Relaxed structures from a DFT study of gaseous TiCl3(NHtBu); name: (tert-butylamido)trichlorotitanium

They can include metastable forms and fragments. An ion may have rearranged or come apart. Learned potentials proposed many of the starting structures.

The cation of TiCl3(NHtBu) (4 C, 3 Cl, 10 H, 1 N and 1 Ti atoms, charge +1, doublet), relaxed in ωB97X-D3(BJ):
19
pbc="F F F"
Ti 0.176 -0.869 -2.45
Cl -0.085 0.339 -4.177
Cl -1.428 -2.247 -2.189
Cl 2.11 -1.749 -2.379
C 0.755 1.413 1.199
C 0.013 0.262 0.497
C 0.605 -1.105 0.833
C -1.509 0.313 0.864
N 0.027 0.487 -0.925
H 0.689 1.268 2.286
H 0.307 2.39 0.958
H 1.818 1.424 0.914
H 0.507 -1.293 1.911
H 1.674 -1.146 0.578
H 0.076 -1.92 0.313
H -1.572 0.177 1.955
H -2.063 -0.497 0.369
H -1.957 1.282 0.604
H -0.142 1.47 -1.161

The anion of TiCl3(NHtBu) (4 C, 3 Cl, 10 H, 1 N and 1 Ti atoms, charge -1, doublet), relaxed in ωB97X-D3(BJ):
19
pbc="F F F"
Ti -2.386 0.618 0.575
Cl -1.926 2.873 0.896
Cl -2.698 -0.616 2.515
Cl -4.236 0.362 -0.795
C 0.971 -1.614 -0.493
C 0.484 -0.183 -0.207
C 1.241 0.816 -1.101
C 0.737 0.157 1.267
N -0.949 -0.086 -0.461
H 0.428 -2.329 0.144
H 2.054 -1.721 -0.304
H 0.781 -1.883 -1.547
H 1.06 0.592 -2.166
H 0.881 1.837 -0.901
H 2.331 0.779 -0.923
H 0.393 1.18 1.491
H 0.191 -0.538 1.923
H 1.812 0.098 1.505
H -1.17 -0.342 -1.419

The neutral form of TiCl2(NHtBu) (4 C, 2 Cl, 10 H, 1 N and 1 Ti atoms, doublet), relaxed in ωB97X-D3(BJ):
18
pbc="F F F"
Ti -2.319 -0.384 1.308
Cl -1.849 0.185 3.411
Cl -4.326 -1.089 0.655
C 0.417 1.162 -1.308
C 0.331 0.038 -0.267
C 1.107 -1.195 -0.751
C 0.889 0.518 1.074
N -1.081 -0.33 -0.076
H 1.464 1.46 -1.476
H -0.148 2.045 -0.969
H -0.003 0.835 -2.273
H 0.7 -1.564 -1.706
H 1.039 -2.008 -0.011
H 2.17 -0.952 -0.906
H 0.825 -0.275 1.836
H 0.332 1.394 1.444
H 1.946 0.806 0.969
H -1.494 -0.647 -0.954

The cation of TiCl2(NHtBu) (4 C, 2 Cl, 10 H, 1 N and 1 Ti atoms, charge +1, singlet), relaxed in ωB97X-D3(BJ):
18
pbc="F F F"
Ti -0.995 1.692 -0.773
Cl -0.131 2.666 -2.48
Cl -2.665 2.7 0.112
C -0.087 -0.896 1.554
C 0.25 -0.214 0.225
C 1.598 -0.653 -0.349
C -0.882 -0.561 -0.806
N 0.239 1.263 0.423
H 0.676 -0.643 2.305
H -0.096 -1.989 1.435
H -1.067 -0.569 1.935
H 2.403 -0.396 0.355
H 1.617 -1.742 -0.504
H 1.806 -0.152 -1.306
H -0.926 -1.65 -0.936
H -0.695 -0.199 -1.85
H -1.914 -0.306 -0.457
H 0.868 1.65 1.116

The anion of TiCl2(NHtBu) (4 C, 2 Cl, 10 H, 1 N and 1 Ti atoms, charge -1, triplet), relaxed in ωB97X-D3(BJ):
18
pbc="F F F"
Ti -1.936 -0.075 1.904
Cl -2.122 -1.962 3.317
Cl -2.392 2.199 2.399
C 0.154 1.069 -1.423
C 0.19 -0.057 -0.371
C 0.848 -1.306 -0.988
C 1.025 0.41 0.829
N -1.154 -0.36 0.102
H 1.163 1.331 -1.79
H -0.312 1.967 -0.987
H -0.455 0.76 -2.291
H 0.254 -1.666 -1.846
H 0.885 -2.116 -0.242
H 1.875 -1.104 -1.346
H 1.067 -0.38 1.597
H 0.573 1.307 1.285
H 2.058 0.659 0.53
H -1.722 -0.678 -0.678
